Relaxed point defects in BaLiP (P63/mmc)

Each is one defect in a periodic cell, named by the atoms that it adds and removes. Nearby atoms may have rearranged, and its site needn't be the most stable one. Unless it was free, the lattice is the bulk crystal's, which may come from another functional.

One P vacancy (Ba16Li16P15, charge +3), loosely relaxed in r2SCAN+rVV10:
47
Lattice="-6.7531 -3.8989 -8.671 -6.7531 -3.8989 8.671 -11.2552 3.8989 0" pbc="T T T"
Li -9.373 -2.814 -6.511
Li -13.464 -2.589 -6.505
P -15.787 -1.3 -6.499
P -11.222 -1.271 -6.499
Ba -11.3 -3.928 -4.278
Ba -18.01 -0.131 -4.252
Ba -13.479 -0.045 -4.289
Ba -9.123 0.065 -4.248
P -4.518 -2.601 -2.256
P -18.006 -2.599 -2.168
P -8.995 -2.595 -2.205
Li -15.74 -1.291 -2.172
Li -6.761 -1.303 -2.219
P -11.254 1.299 -2.169
Li -13.519 2.588 -2.217
P -11.26 -6.496 -2.098
Li -13.511 -5.206 -2.123
P -13.514 -2.614 -2.088
Li -20.258 -1.312 -2.143
Li -11.27 -1.307 -2.118
Ba -15.868 -3.832 -0.088
Ba -11.127 -3.836 -0.088
Ba -4.552 -0.03 -0.062
Ba -11.253 3.762 -0.091
Ba -20.25 -3.934 -0.043
Ba -6.736 -3.871 0.01
Ba -13.532 0.04 -0.049
Ba -8.965 -0.002 0.012
Li -13.512 -2.198 2.148
P -9.038 -5.178 2.18
Li -22.164 -2.807 2.192
Li -18.047 -2.594 2.161
Li -8.992 -2.594 2.164
Li -4.471 -2.569 2.168
P -15.771 -1.327 2.164
P -11.253 -1.342 2.151
P -6.743 -1.295 2.167
Li -11.269 1.261 2.169
P -13.463 2.611 2.156
Ba -6.734 -3.866 4.319
Ba -8.971 -0.004 4.322
Ba -11.132 -3.819 4.42
Ba -13.53 0.026 4.376
P -13.504 -2.608 6.427
P -8.994 -2.597 6.542
Li -15.731 -1.287 6.499
Li -11.264 -1.294 6.479

One P vacancy (Ba16Li16P15, charge +1), relaxed in r2SCAN+rVV10:
47
Lattice="-6.7531 -3.8989 -8.671 -6.7531 -3.8989 8.671 -11.2552 3.8989 0" pbc="T T T"
Li -9.09 -2.651 -6.509
Li -13.493 -2.591 -6.502
P -15.77 -1.292 -6.507
P -11.234 -1.293 -6.5
Ba -11.266 -3.906 -4.327
Ba -18.02 -0.075 -4.291
Ba -13.493 -0.006 -4.315
Ba -9.061 0.044 -4.285
P -22.504 -2.601 -2.152
P -17.988 -2.589 -2.169
P -13.509 -2.609 -2.151
P -9.003 -2.598 -2.185
P -4.511 -2.6 -2.19
Li -20.253 -1.315 -2.17
Li -15.743 -1.293 -2.17
Li -11.27 -1.304 -2.162
Li -6.753 -1.303 -2.194
P -11.27 1.289 -2.17
Li -13.516 2.586 -2.175
Li -13.508 -5.199 -2.147
Ba -11.192 -3.872 -0.054
Ba -11.242 3.825 -0.054
Ba -20.255 -3.901 -0.004
Ba -15.825 -3.873 -0.048
Ba -6.748 -3.883 0.004
Ba -13.506 0.011 -0.023
Ba -8.995 -0.004 0
Ba -4.513 -0.008 -0.012
Li -13.506 -2.503 2.134
P -9.03 -5.196 2.172
Li -22.428 -2.649 2.202
Li -18.023 -2.6 2.167
Li -9.008 -2.603 2.164
P -15.756 -1.317 2.17
P -11.263 -1.325 2.157
P -6.754 -1.301 2.167
P -2.234 -1.287 2.159
Li -15.743 1.305 2.165
Li -11.262 1.285 2.164
Ba -6.752 -3.892 4.331
Ba -13.503 0.003 4.336
Ba -8.987 -0.005 4.328
Ba -11.198 -3.86 4.386
P -13.503 -2.597 6.483
P -9 -2.601 6.519
Li -15.738 -1.291 6.499
Li -11.264 -1.288 6.505

One P vacancy (Ba16Li16P15, charge +2, atomic moments summing to 0.2 μB), relaxed in r2SCAN+rVV10:
47
Lattice="-6.7531 -3.8989 -8.671 -6.7531 -3.8989 8.671 -11.2552 3.8989 0" pbc="T T T"
Li -9.23 -2.731 -6.507
Li -13.479 -2.593 -6.506
P -15.777 -1.295 -6.504
P -11.228 -1.287 -6.5
Ba -11.286 -3.918 -4.3
Ba -18.013 -0.105 -4.267
Ba -13.481 -0.03 -4.3
Ba -9.097 0.057 -4.262
P -17.992 -2.591 -2.169
P -9.002 -2.598 -2.192
P -4.516 -2.599 -2.227
Li -20.254 -1.313 -2.153
Li -15.739 -1.29 -2.171
Li -6.761 -1.306 -2.196
P -11.257 1.297 -2.169
Li -13.515 2.587 -2.202
P -11.257 -6.495 -2.12
Li -13.514 -5.205 -2.144
P -13.511 -2.614 -2.114
Li -11.268 -1.304 -2.135
Ba -15.848 -3.852 -0.073
Ba -11.159 -3.853 -0.073
Ba -11.25 3.787 -0.078
Ba -20.25 -3.919 -0.026
Ba -6.74 -3.878 0.009
Ba -13.519 0.034 -0.038
Ba -8.981 -0.001 0.008
Ba -4.533 -0.02 -0.039
Li -13.511 -2.344 2.137
P -9.033 -5.19 2.178
Li -22.291 -2.733 2.198
Li -18.035 -2.598 2.162
Li -8.999 -2.598 2.165
Li -4.482 -2.581 2.168
P -15.762 -1.321 2.166
P -11.26 -1.332 2.154
P -6.748 -1.298 2.167
P -2.226 -1.284 2.159
Li -11.266 1.273 2.168
Ba -6.741 -3.881 4.324
Ba -8.979 -0.002 4.323
Ba -11.165 -3.84 4.406
Ba -13.517 0.016 4.358
P -13.503 -2.605 6.45
P -9.001 -2.6 6.526
Li -15.734 -1.288 6.501
Li -11.263 -1.291 6.487

One Ba vacancy (Ba15Li16P16, charge -2), relaxed in r2SCAN+rVV10:
47
Lattice="-6.7531 -3.8989 -8.671 -6.7531 -3.8989 8.671 -11.2552 3.8989 0" pbc="T T T"
Li -8.736 -2.744 -6.757
P -11.243 -1.299 -6.559
Li -13.488 -2.591 -6.517
P -15.702 -1.334 -6.428
Ba -6.754 -3.893 -4.371
Ba -11.275 -3.866 -4.336
Ba -13.546 0.074 -4.339
P -22.44 -2.563 -2.269
P -11.268 1.218 -2.266
Li -8.988 -5.189 -2.217
P -8.998 -2.595 -2.151
Li -11.27 -1.304 -2.169
Li -6.755 -1.28 -2.151
P -17.998 -2.584 -2.143
P -13.506 -2.598 -2.13
P -4.503 -2.595 -2.108
Li -15.748 -1.306 -2.147
Li -13.5 -5.52 -1.904
Li -13.202 2.772 -1.856
Ba -20.3 -3.903 -0.01
Ba -15.735 -3.945 -0.008
Ba -11.271 -3.917 -0.019
Ba -6.755 -3.896 -0.006
Ba -13.481 0.028 0.009
Ba -9.031 0.049 -0.003
Ba -4.454 0.013 0.001
Li -11.559 -6.666 1.843
Li -11.261 1.612 1.905
P -9.003 -5.196 2.099
Li -18.004 -2.612 2.143
Li -9.012 -2.586 2.137
P -15.762 -1.296 2.142
P -11.255 -1.292 2.124
P -6.761 -1.308 2.132
Li -13.489 -2.588 2.16
Li -4.518 -2.601 2.206
P -13.492 -5.111 2.256
P -2.32 -1.332 2.264
Ba -11.207 -3.963 4.33
Ba -15.757 -3.895 4.333
Ba -13.481 -0.024 4.33
Ba -9.002 -0.001 4.333
Ba -6.759 -3.902 4.361
P -9.058 -2.56 6.419
Li -11.272 -1.302 6.505
P -13.515 -2.593 6.551
Li -16.027 -1.148 6.754

One interstitial P atom (Ba16Li16P17, charge +1, atomic moments summing to 0.9 μB), loosely relaxed in r2SCAN+rVV10:
49
Lattice="-6.7531 -3.8989 -8.671 -6.7531 -3.8989 8.671 -11.2552 3.8989 0" pbc="T T T"
Li -13.539 -2.61 -6.532
P -15.765 -1.339 -6.468
P -11.243 -1.282 -6.482
Li -9.027 -2.546 -6.35
Ba -11.299 -3.71 -4.392
Ba -15.679 -3.942 -4.269
Ba -17.936 0.027 -4.321
Ba -13.571 0.007 -4.343
P -22.33 -2.533 -2.851
Li -20.151 -1.254 -2.304
P -17.989 -2.634 -2.177
P -9.009 -2.588 -2.164
Li -11.266 -1.244 -2.163
Li -13.534 2.56 -2.207
P -13.483 -2.612 -2.111
Li -15.76 -1.331 -2.136
Li -6.77 -1.305 -2.137
P -15.751 1.286 -2.114
P -11.283 1.314 -2.132
Li -13.457 -5.287 -2.033
P -11.528 -6.643 -0.871
Ba -15.71 -3.947 0.016
Ba -4.523 -0.064 0.031
Ba -17.993 -0.002 0.017
Ba -13.568 -0.029 0.042
Ba -9.001 0.033 0.019
Ba -20.061 -3.946 0.066
Ba -11.194 -3.701 0.055
Ba -11.639 3.66 0.226
Li -22.548 -2.629 1.865
P -13.543 -5.213 2.228
Li -13.531 -2.669 2.156
Li -17.963 -2.611 2.191
Li -8.965 -2.589 2.207
P -20.252 -1.307 2.177
P -15.751 -1.329 2.184
P -11.212 -1.322 2.199
P -6.752 -1.308 2.191
Li -11.199 1.238 2.312
Li -15.779 1.268 2.355
P -13.576 2.549 2.388
Ba -11.267 -3.995 4.325
Ba -13.345 -0.173 4.272
Ba -18.1 -0.076 4.304
Ba -15.74 -3.824 4.41
P -8.976 -2.651 6.517
Li -11.206 -1.355 6.519
P -13.495 -2.587 6.578
Li -15.788 -1.237 6.658

One interstitial P atom (Ba16Li16P17, charge +3), loosely relaxed in r2SCAN+rVV10:
49
Lattice="-6.7531 -3.8989 -8.671 -6.7531 -3.8989 8.671 -11.2552 3.8989 0" pbc="T T T"
P -15.761 -0.993 -7.427
Li -13.404 -2.632 -6.784
P -11.239 -1.319 -6.384
Li -9.057 -2.567 -6.318
Ba -15.684 -3.931 -4.318
Ba -11.321 -3.87 -4.346
Ba -6.795 -3.845 -4.325
Ba -13.513 -0.06 -4.336
Li -13.566 2.549 -2.462
P -17.952 -2.584 -2.353
P -9.023 -2.656 -2.222
Li -20.196 -1.281 -2.224
Li -11.284 -1.339 -2.222
Li -6.745 -1.318 -2.175
P -15.767 1.277 -2.206
P -11.322 1.265 -2.192
P -13.517 -2.641 -2.119
Li -15.774 -1.299 -2.137
Li -13.541 -5.186 -2.009
P -22.504 -2.784 -2.014
Ba -9.04 -0.181 -0.069
Ba -4.481 -0.083 -0.051
Ba -19.627 -3.908 -0.035
Ba -6.768 -3.881 0.031
Ba -0.659 -0.169 -0.022
Ba -13.533 -0.046 -0.035
Ba -15.739 -3.892 0.054
Ba -11.197 -3.812 0.076
P -22.538 -3.03 0.096
Li -13.509 -2.593 2.134
P -15.763 -1.308 2.129
P -6.766 -1.261 2.142
Li -11.372 1.258 2.13
P -13.558 -5.173 2.19
P -11.223 -1.258 2.212
Li -15.755 1.285 2.158
Li -11.225 -6.302 2.274
Li -17.963 -2.583 2.349
Li -8.981 -2.595 2.307
P -20.185 -1.264 2.341
P -2.322 -1.34 2.345
Ba -11.298 -3.892 4.327
Ba -13.495 -0.115 4.32
Ba -17.954 -0.029 4.34
Ba -15.746 -3.8 4.439
Li -11.177 -1.33 6.349
P -8.983 -2.582 6.375
P -13.452 -2.601 6.598
Li -15.75 -1.371 7.025

One interstitial P atom (Ba16Li16P17, charge -1), loosely relaxed in r2SCAN+rVV10:
49
Lattice="-6.7531 -3.8989 -8.671 -6.7531 -3.8989 8.671 -11.2552 3.8989 0" pbc="T T T"
Ba -6.742 -3.845 -8.542
Li -13.49 -2.612 -6.472
Li -8.861 -2.527 -6.491
P -15.72 -1.379 -6.516
P -11.264 -1.284 -6.472
P -6.556 -1.82 -5.58
Ba -11.228 -3.893 -4.344
Ba -13.486 0.015 -4.316
Ba -18.01 -0.327 -4.11
Li -6.735 -1.333 -2.462
P -13.505 -2.56 -2.254
P -11.268 -6.502 -2.155
P -18.123 -2.67 -2.159
Li -11.226 -1.275 -2.231
P -11.242 1.313 -2.177
Li -9.078 -5.235 -2.109
P -9.014 -2.611 -2.144
Li -15.694 -1.266 -2.15
Li -2.225 -1.278 -2.128
P -15.722 1.285 -2.077
Li -13.524 -5.164 -1.896
Ba -16.031 -3.758 -0.206
Ba -8.951 -0.012 -0.063
Ba -20.3 -3.938 0.027
Ba -11.168 -3.819 -0.03
Ba -6.756 -3.826 0.008
Ba -13.463 0.023 -0.029
Ba -4.492 0.031 -0.001
P -13.814 -4.753 1.276
Li -13.593 -2.438 1.981
Li -4.505 -2.575 2.123
Li -11.228 1.27 2.138
P -13.502 2.586 2.142
P -9.016 -5.198 2.154
Li -18.03 -2.556 2.194
Li -8.989 -2.582 2.171
P -11.258 -1.29 2.183
P -6.75 -1.293 2.17
P -15.81 -1.221 2.17
Li -22.447 -2.74 2.334
Ba -15.706 -3.905 4.202
Ba -11.169 -3.842 4.341
Ba -13.552 -0.022 4.307
Ba -8.95 -0.03 4.326
Ba -6.743 -3.841 4.389
Li -11.321 -1.347 6.441
P -13.52 -2.603 6.48
P -9.02 -2.601 6.47
Li -15.779 -1.308 6.502

One interstitial P atom (Ba16Li16P17, charge +2, atomic moments summing to 0.5 μB), loosely relaxed in r2SCAN+rVV10:
49
Lattice="-6.7531 -3.8989 -8.671 -6.7531 -3.8989 8.671 -11.2552 3.8989 0" pbc="T T T"
P -15.775 -1.032 -7.37
Li -13.443 -2.599 -6.797
P -11.242 -1.323 -6.389
Li -9.058 -2.549 -6.274
Ba -11.334 -3.885 -4.342
Ba -6.769 -3.839 -4.341
Ba -13.516 -0.052 -4.349
Li -13.555 2.545 -2.436
P -17.938 -2.581 -2.337
Li -20.191 -1.298 -2.265
P -9.013 -2.656 -2.223
Li -11.279 -1.342 -2.228
Li -6.739 -1.317 -2.179
P -15.756 1.276 -2.186
P -11.324 1.27 -2.186
P -22.469 -2.764 -2.103
P -13.505 -2.643 -2.124
Li -15.765 -1.312 -2.124
Li -13.524 -5.222 -2.033
Ba -9.033 -0.16 -0.071
Ba -19.702 -3.857 -0.017
Ba -6.757 -3.886 0.026
P -22.579 -3.082 0.024
Ba -13.535 -0.056 -0.026
Ba -4.493 -0.069 -0.04
Ba -0.625 -0.123 0.013
Ba -15.722 -3.904 0.06
Ba -11.211 -3.868 0.066
Li -13.512 -2.597 2.149
P -15.761 -1.302 2.129
P -6.765 -1.261 2.139
Li -11.341 1.275 2.114
Li -11.237 -6.304 2.194
P -11.22 -1.267 2.2
Li -15.759 1.288 2.164
P -13.574 -5.156 2.257
Li -8.977 -2.599 2.29
P -20.183 -1.267 2.34
Li -17.958 -2.576 2.35
P -13.576 2.554 2.37
Ba -11.297 -3.901 4.334
Ba -13.493 -0.118 4.327
Ba -17.953 -0.025 4.343
Ba -15.737 -3.792 4.439
Ba -8.932 -0.043 4.359
P -8.998 -2.571 6.384
Li -11.19 -1.329 6.375
P -13.453 -2.596 6.611
Li -15.758 -1.362 7.005

One interstitial Ba atom (Ba17Li16P16, charge +2), relaxed in r2SCAN+rVV10:
49
Lattice="-6.7531 -3.8989 -8.671 -6.7531 -3.8989 8.671 -11.2552 3.8989 0" pbc="T T T"
P -11.193 -1.365 -6.562
Li -13.476 -2.661 -6.515
Li -9.005 -2.616 -6.531
P -15.749 -1.375 -6.314
Li -15.732 1.241 -4.891
Ba -11.249 -3.955 -4.392
Ba -13.262 -0.192 -4.375
Ba -18.259 -0.153 -4.331
Li -13.602 2.525 -2.619
Li -15.76 -1.31 -2.398
Li -6.748 -1.331 -2.376
P -15.787 1.267 -2.402
Li -11.186 -1.235 -2.261
P -17.987 -2.632 -2.183
P -13.503 -2.628 -2.206
P -9.008 -2.583 -2.186
P -11.257 1.283 -2.233
Li -13.478 -5.22 -2.143
P -22.501 -2.611 -2.142
Li -20.305 -1.354 -2.06
Ba -11.236 -3.482 -0.158
Ba -11.675 3.639 -0.232
Ba -19.899 -4.13 -0.146
Ba -4.524 -0.092 -0.107
Ba -17.989 -0.018 -0.063
Ba -13.58 0.002 -0.114
Ba -15.699 -3.905 -0.029
Ba -8.957 0.043 -0.022
Ba -22.554 -2.629 0.972
Li -17.985 -2.59 2.147
Li -13.528 -2.569 2.119
Li -8.977 -2.61 2.139
P -15.759 -1.299 2.109
P -6.747 -1.327 2.087
P -11.267 -1.232 2.093
Li -15.779 1.275 2.106
Li -11.259 1.294 2.133
P -13.572 2.548 2.11
P -13.573 -5.168 2.35
P -20.233 -1.292 2.377
Ba -15.759 -3.852 4.311
Ba -11.3 -3.655 4.273
Ba -8.965 -0.068 4.299
Ba -17.941 0.034 4.289
Ba -13.538 -0.004 4.273
P -9.017 -2.607 6.435
Li -11.167 -1.297 6.403
P -13.487 -2.593 6.459
Li -15.752 -1.279 6.516

One interstitial Ba atom (Ba17Li16P16, charge +1, atomic moments summing to 0.3 μB), loosely relaxed in r2SCAN+rVV10:
49
Lattice="-6.7531 -3.8989 -8.671 -6.7531 -3.8989 8.671 -11.2552 3.8989 0" pbc="T T T"
P -11.196 -1.372 -6.561
Li -13.483 -2.663 -6.477
Li -9.001 -2.614 -6.55
P -15.762 -1.358 -6.147
Li -15.742 1.227 -4.933
Ba -11.238 -3.939 -4.391
Ba -13.262 -0.183 -4.385
Ba -7.013 -4.04 -4.318
Li -13.601 2.524 -2.591
Li -15.767 -1.308 -2.453
Li -6.751 -1.315 -2.351
P -15.784 1.278 -2.416
P -11.273 1.272 -2.259
P -11.242 -6.463 -2.24
P -18.002 -2.635 -2.198
P -13.492 -2.621 -2.206
P -9.007 -2.566 -2.185
Li -11.184 -1.241 -2.236
Li -13.461 -5.22 -2.132
Li -20.313 -1.349 -2.062
Ba -11.659 3.622 -0.227
Ba -19.914 -4.148 -0.141
Ba -11.22 -3.527 -0.13
Ba -4.521 -0.089 -0.106
Ba -18.004 -0.018 -0.069
Ba -13.594 -0.006 -0.109
Ba -15.698 -3.914 -0.03
Ba -8.964 0.138 -0.002
Ba -22.549 -2.708 0.901
Li -17.985 -2.597 2.12
Li -13.533 -2.568 2.126
Li -8.964 -2.587 2.11
P -15.76 -1.303 2.086
P -6.748 -1.32 2.088
P -11.27 -1.234 2.09
Li -15.78 1.277 2.115
P -13.572 2.544 2.111
Li -11.268 1.286 2.197
P -13.553 -5.175 2.325
P -20.24 -1.295 2.319
Ba -15.739 -3.843 4.315
Ba -11.282 -3.675 4.251
Ba -8.968 -0.077 4.319
Ba -17.936 0.012 4.281
Ba -13.559 -0.01 4.29
P -13.474 -2.601 6.419
P -9.007 -2.621 6.435
Li -11.172 -1.308 6.396
Li -15.75 -1.234 6.626

P in place of one Li atom (Ba16Li15P17, charge +2), loosely relaxed in r2SCAN+rVV10:
48
Lattice="-6.7531 -3.8989 -8.671 -6.7531 -3.8989 8.671 -11.2552 3.8989 0" pbc="T T T"
Li -9.021 -2.609 -6.578
P -15.753 -1.318 -6.527
P -11.279 -1.307 -6.525
Li -13.527 -2.596 -6.424
Ba -6.763 -3.895 -4.465
Ba -13.491 -0.011 -4.38
Ba -15.785 -3.897 -4.295
Ba -11.26 -3.899 -4.336
P -4.802 -2.457 -2.27
P -8.731 -2.447 -2.281
Li -13.516 -5.21 -2.198
P -22.447 -2.611 -2.185
P -18.036 -2.649 -2.169
P -13.477 -2.545 -2.175
Li -20.157 -1.357 -2.172
Li -15.87 -1.32 -2.164
Li -11.246 -1.196 -2.151
Li -2.313 -1.227 -2.173
P -11.306 1.294 -2.168
P -6.771 -1.314 -1.897
Ba -20.265 -3.883 0.034
Ba -15.771 -3.905 -0.041
Ba -11.278 -3.919 0.008
Ba -13.496 -0.008 0.024
Ba -6.76 -3.854 0.141
Ba -8.963 -0.038 0.127
Ba -4.567 -0.048 0.119
P -13.508 -5.205 2.071
Li -22.515 -2.628 2.125
Li -17.999 -2.592 2.13
Li -13.527 -2.602 2.095
P -20.266 -1.309 2.134
P -15.757 -1.3 2.134
P -11.272 -1.315 2.121
Li -11.246 1.294 2.145
P -13.531 2.576 2.157
Li -9.02 -2.608 2.267
P -6.752 -1.299 2.333
Li -15.757 1.275 2.27
Ba -15.764 -3.898 4.209
Ba -11.296 -3.915 4.227
Ba -13.492 -0.009 4.292
Ba -18.017 -0.03 4.371
P -13.525 -2.926 6.39
P -9.046 -2.63 6.499
Li -15.822 -1.382 6.517
Li -11.224 -1.396 6.522
Ba -18.022 -0.012 8.639

P in place of one Li atom (Ba16Li15P17, charge +4), loosely relaxed in r2SCAN+rVV10:
48
Lattice="-6.7531 -3.8989 -8.671 -6.7531 -3.8989 8.671 -11.2552 3.8989 0" pbc="T T T"
Li -8.993 -2.601 -6.518
P -15.765 -1.306 -6.504
P -11.269 -1.309 -6.474
Li -13.531 -2.603 -6.441
Ba -17.989 -0.057 -4.501
Ba -11.317 -3.944 -4.364
Ba -13.486 -0.022 -4.401
Li -13.524 -5.213 -2.176
P -18.037 -2.66 -2.159
P -22.449 -2.609 -2.169
P -13.48 -2.547 -2.177
P -8.615 -2.373 -2.169
P -4.9 -2.385 -2.165
Li -20.172 -1.399 -2.178
Li -15.851 -1.395 -2.16
P -6.76 -1.308 -2.17
Li -11.288 -1.182 -2.157
Li -2.26 -1.203 -2.176
P -11.317 1.299 -2.176
Ba -15.762 -3.924 -0.016
Ba -11.317 -3.936 0.023
Ba -13.48 -0.01 0.041
Ba -20.271 -3.876 0.059
Ba -18.027 -0.077 0.159
Ba -9.038 0.039 0.166
Ba -4.462 0.028 0.158
P -13.509 -5.208 2.14
Li -22.523 -2.624 2.103
Li -13.533 -2.605 2.108
P -20.271 -1.314 2.13
P -11.29 -1.316 2.122
Li -18.007 -2.604 2.161
Li -8.998 -2.594 2.177
P -15.746 -1.297 2.165
P -6.758 -1.301 2.188
Li -15.772 1.272 2.219
Li -11.258 1.295 2.165
P -13.534 2.572 2.203
Ba -15.83 -3.876 4.17
Ba -11.197 -3.882 4.169
Ba -6.783 -3.894 4.342
Ba -13.492 0.021 4.288
Ba -9.011 -0.028 4.346
P -13.521 -3.057 6.495
P -9.039 -2.623 6.505
Li -11.176 -1.364 6.505
Li -15.885 -1.335 6.489
Ba -6.77 -3.898 8.651

P in place of one Li atom (Ba16Li15P17, charge -2), loosely relaxed in r2SCAN+rVV10:
48
Lattice="-6.7531 -3.8989 -8.671 -6.7531 -3.8989 8.671 -11.2552 3.8989 0" pbc="T T T"
Li -9.07 -2.629 -6.628
P -11.258 -1.318 -6.552
Li -13.503 -2.582 -6.536
P -15.73 -1.29 -6.509
Ba -11.285 -3.894 -4.39
Ba -13.454 0.006 -4.355
Ba -6.756 -3.813 -4.298
Ba -8.904 -0.04 -4.262
P -11.292 -6.476 -2.184
Li -13.517 -5.203 -2.173
P -9.256 -2.74 -2.176
P -13.507 -2.641 -2.16
P -17.967 -2.513 -2.196
P -7.338 -1.693 -2.183
Li -20.287 -1.376 -2.194
Li -15.684 -1.306 -2.183
P -15.385 1.162 -2.174
Li -13.385 2.585 -2.168
Li -11.339 -1.279 -2.145
P -11.153 1.294 -2.146
Ba -4.728 -0.157 -0.197
Ba -6.737 -3.831 -0.053
Ba -8.913 -0.059 -0.067
Ba -20.226 -3.857 0.018
Ba -15.783 -3.893 0.001
Ba -13.487 -0.021 0.036
Ba -11.249 3.877 0.003
Ba -11.268 -3.927 0.052
P -13.524 -5.212 2.062
P -2.265 -1.283 2.13
Li -11.217 1.312 2.147
P -9.023 -5.198 2.219
Li -22.494 -2.608 2.197
Li -17.978 -2.591 2.176
Li -13.502 -2.608 2.165
Li -4.508 -2.6 2.165
P -15.758 -1.309 2.173
P -11.24 -1.321 2.192
Li -9.06 -2.644 2.289
P -6.771 -1.31 2.272
Ba -18.013 -0.03 4.326
Ba -13.509 0.022 4.291
Ba -9.023 0.012 4.325
Ba -11.505 -4.02 4.527
P -9.014 -2.605 6.501
P -13.445 -2.209 6.504
Li -15.722 -1.227 6.512
Li -11.211 -1.191 6.5

P in place of one Li atom (Ba16Li15P17, charge +3, atomic moments summing to 0.4 μB), loosely relaxed in r2SCAN+rVV10:
48
Lattice="-6.7531 -3.8989 -8.671 -6.7531 -3.8989 8.671 -11.2552 3.8989 0" pbc="T T T"
Li -9.005 -2.604 -6.552
P -15.762 -1.31 -6.507
P -11.273 -1.31 -6.501
Li -13.531 -2.598 -6.432
Ba -18.004 -0.024 -4.486
Ba -11.289 -3.925 -4.352
Ba -13.481 -0.021 -4.395
Ba -15.78 -3.901 -4.311
Li -13.518 -5.211 -2.187
P -18.038 -2.655 -2.16
P -22.446 -2.61 -2.18
P -13.477 -2.545 -2.182
P -8.673 -2.413 -2.216
P -4.854 -2.421 -2.208
Li -20.164 -1.375 -2.178
Li -15.861 -1.355 -2.165
Li -11.265 -1.188 -2.154
Li -2.287 -1.215 -2.173
P -11.315 1.296 -2.174
P -6.766 -1.311 -2.031
Ba -20.273 -3.88 0.046
Ba -15.765 -3.906 -0.029
Ba -11.297 -3.928 0.01
Ba -13.491 -0.01 0.037
Ba -9.008 0.008 0.148
Ba -4.513 -0.007 0.139
Ba -18.014 -0.029 0.153
P -13.507 -5.204 2.099
Li -22.519 -2.626 2.112
Li -17.999 -2.603 2.146
Li -13.529 -2.601 2.103
P -20.27 -1.315 2.139
P -11.279 -1.316 2.129
Li -9.012 -2.605 2.222
P -15.75 -1.298 2.152
Li -15.763 1.273 2.241
Li -11.255 1.298 2.154
P -13.532 2.578 2.183
P -6.757 -1.302 2.254
Ba -15.795 -3.881 4.184
Ba -11.258 -3.902 4.198
Ba -13.498 0.007 4.287
Ba -18.015 -0.021 4.356
P -13.525 -2.993 6.454
P -9.043 -2.625 6.497
Li -15.853 -1.364 6.498
Li -11.202 -1.38 6.513
Ba -18.014 -0.009 8.642

P in place of one Li atom (Ba16Li15P17, charge +1, atomic moments summing to 0.5 μB), relaxed in r2SCAN+rVV10:
48
Lattice="-6.7531 -3.8989 -8.671 -6.7531 -3.8989 8.671 -11.2552 3.8989 0" pbc="T T T"
Li -9.039 -2.621 -6.612
P -15.757 -1.302 -6.509
P -11.268 -1.308 -6.51
Li -13.527 -2.589 -6.449
Ba -6.77 -3.823 -4.421
Ba -13.482 -0.013 -4.375
Ba -15.784 -3.896 -4.314
Ba -11.268 -3.904 -4.344
Li -13.521 -5.211 -2.174
P -22.468 -2.612 -2.175
P -18.032 -2.618 -2.174
P -13.493 -2.563 -2.162
P -8.915 -2.553 -2.168
P -4.619 -2.553 -2.17
Li -20.192 -1.336 -2.176
Li -15.834 -1.31 -2.181
P -6.769 -1.316 -2.172
Li -2.299 -1.253 -2.176
Li -11.25 -1.23 -2.164
P -11.28 1.283 -2.158
Ba -20.257 -3.878 0.034
Ba -15.781 -3.893 -0.032
Ba -11.269 -3.916 0.002
Ba -13.502 -0.007 0.03
Ba -11.262 3.874 -0.028
Ba -6.753 -3.823 0.088
Ba -8.943 -0.055 0.079
Ba -4.599 -0.064 0.066
P -13.512 -5.21 2.022
Li -22.51 -2.627 2.109
Li -13.522 -2.595 2.082
Li -17.989 -2.591 2.164
P -20.273 -1.312 2.164
P -15.762 -1.308 2.162
P -11.271 -1.316 2.153
Li -15.758 1.278 2.249
Li -11.242 1.302 2.162
P -13.523 2.587 2.169
Li -9.037 -2.624 2.271
P -6.763 -1.303 2.305
Ba -15.688 -3.946 4.245
Ba -11.357 -3.956 4.266
Ba -13.505 0.002 4.3
Ba -18.012 -0.036 4.36
P -13.521 -2.726 6.5
P -9.047 -2.628 6.503
Li -15.801 -1.365 6.51
Li -11.236 -1.37 6.507

P in place of one Li atom (Ba16Li15P17, charge -1, atomic moments summing to 0.5 μB), loosely relaxed in r2SCAN+rVV10:
48
Lattice="-6.7531 -3.8989 -8.671 -6.7531 -3.8989 8.671 -11.2552 3.8989 0" pbc="T T T"
Li -9.07 -2.633 -6.631
Li -13.502 -2.581 -6.499
P -15.74 -1.295 -6.508
P -11.26 -1.315 -6.541
Ba -11.28 -3.901 -4.379
Ba -6.744 -3.838 -4.344
Ba -13.453 -0.001 -4.349
Ba -8.927 -0.029 -4.322
P -11.267 -6.463 -2.18
Li -13.514 -5.205 -2.172
P -9.138 -2.683 -2.17
P -13.479 -2.631 -2.159
P -17.981 -2.534 -2.184
P -7.212 -1.581 -2.172
Li -20.252 -1.359 -2.188
Li -15.7 -1.326 -2.184
Li -11.299 -1.269 -2.154
P -15.494 1.152 -2.172
P -11.183 1.285 -2.157
Li -13.44 2.585 -2.168
Ba -4.704 -0.138 -0.156
Ba -20.229 -3.856 0.008
Ba -15.785 -3.912 -0.024
Ba -11.267 -3.926 0.037
Ba -6.737 -3.835 -0.009
Ba -13.474 -0.014 0.021
Ba -8.932 -0.03 -0.007
Ba -11.269 3.876 -0.014
P -13.52 -5.21 2.057
Li -13.506 -2.6 2.132
P -2.268 -1.29 2.138
P -9.021 -5.2 2.203
Li -22.491 -2.611 2.159
Li -17.99 -2.593 2.168
P -15.764 -1.31 2.167
P -11.25 -1.323 2.186
Li -15.756 1.293 2.197
Li -11.233 1.307 2.16
Li -9.063 -2.645 2.29
P -6.768 -1.311 2.272
Ba -13.498 0.034 4.307
Ba -9.028 -0.004 4.345
Ba -18.03 -0.023 4.352
Ba -11.474 -4.006 4.486
P -9.033 -2.62 6.5
P -13.497 -2.293 6.502
Li -15.747 -1.238 6.515
Li -11.232 -1.237 6.497
